Computed properties of FrCsRbAlF6 (F-43m)

This crystal was modelled from Fr2RbAlF6 (Fm-3m; itself a constructed crystal) by replacing 50% of the Fr by Cs in an ordered pattern.

Method
We optimised the atoms and lattice with plane-wave r2SCAN in our DFT code, keeping the symmetry. We then ran the hybrid HSE06 (VASP) on the result. For comparison we relaxed it with PBEsol (our DFT code) and the machine-learned potential PET-MAD-S 1.6.

Computing times, on virtual CPUs of a shared Intel Xeon server
Method | k-points | One run
r2SCAN (our DFT code) | 5×5×5 | 53 s on 1 CPU
PBEsol (our DFT code) | 5×5×5 | 40 s on 1 CPU
r2SCAN+D3(BJ) (our DFT code) | 5×5×5 | 38 s on 1 CPU
TASK (VASP) | 5×5×5 | not given
DSH (our DFT code) | 3×3×3 | 2.9 min on 1 CPU
HSE06 (VASP) | 3×3×3 | not given
HSE06+BSE (VASP) | 4×4×4 | not given
PET-MAD-S 1.6 | n/a | 1.3 s on 1 CPU
One run is the wall time to compute the 10-atom cell from scratch, at fixed geometry with those k-points, plus any analysis of its bands, orbitals and charges, which differs between methods. One run of DSH (our DFT code) leaves out the run for its permittivity. The time of a method with +BSE in its name includes its semilocal bands and screening, but not the run whose gap it borrows.

Structure
The crystal is cubic (F-43m). Its primitive cell in POSCAR format:
FrCsRbAlF6
1.0
0 4.5413 4.5413
4.5413 0 4.5413
4.5413 4.5413 0
F Al Rb Cs Fr
6 1 1 1 1
Direct
0.7008 0.2992 0.2992
0.2992 0.7008 0.7008
0.2992 0.7008 0.2992
0.7008 0.2992 0.7008
0.2992 0.2992 0.7008
0.7008 0.7008 0.2992
0.5 0.5 0.5
0 0 0
0.25 0.25 0.25
0.75 0.75 0.75

Rb has 6 F at 2.72 Å; Al has 6 F at 1.82 Å.

Properties
Property | r2SCAN | HSE06 | PBEsol | PET-MAD-S 1.6
Band gap (eV) | 7.42 | 8.62 | 6.47 | n/a
Formation energy (eV/atom) | −3.425 | n/a | −3.162 | −3.446
Volume per atom (Å³) | 18.73 | n/a | 18.49 | 18.80
Mean static permittivity | 7.1 | n/a | 8.5 | n/a
Bulk modulus (GPa) | n/a | n/a | 38 | 40
Harmonic-mean electron mass (m_e) | 0.416 | n/a | 0.402 | n/a

In r2SCAN the gap is direct; the valence edge is mainly F p. The hybrid DSH in our DFT code disagrees on the band gap, giving 12.23 eV. Excitons were added by the Bethe-Salpeter equation (HSE06+BSE, in VASP), on PBEsol bands moved rigidly to the gap of HSE06. In tests, such excitons' binding energies lay up to 35% above those of published calculations. The ions are held still. In a polar crystal their screening weakens the real binding, at times severalfold if it is well under 1 eV. The equation's k-mesh and limited bands can put its refractive index 5% off, or 10% near the absorption edge. HSE06's gap is often 1 to 3 eV too narrow in a wide-gap crystal, and about 1 eV in a thin film, which puts the excitons too low by as much, and an index up to 15% too high. In HSE06+BSE, the lowest direct exciton's binding energy is 1.17 eV and the mean refractive index at 589 nm is 1.56. The binding energy counts from the smallest direct gap, and that exciton is dark or weak.

Stability
At 0 K, r2SCAN finds no imaginary vibration at the zone centre.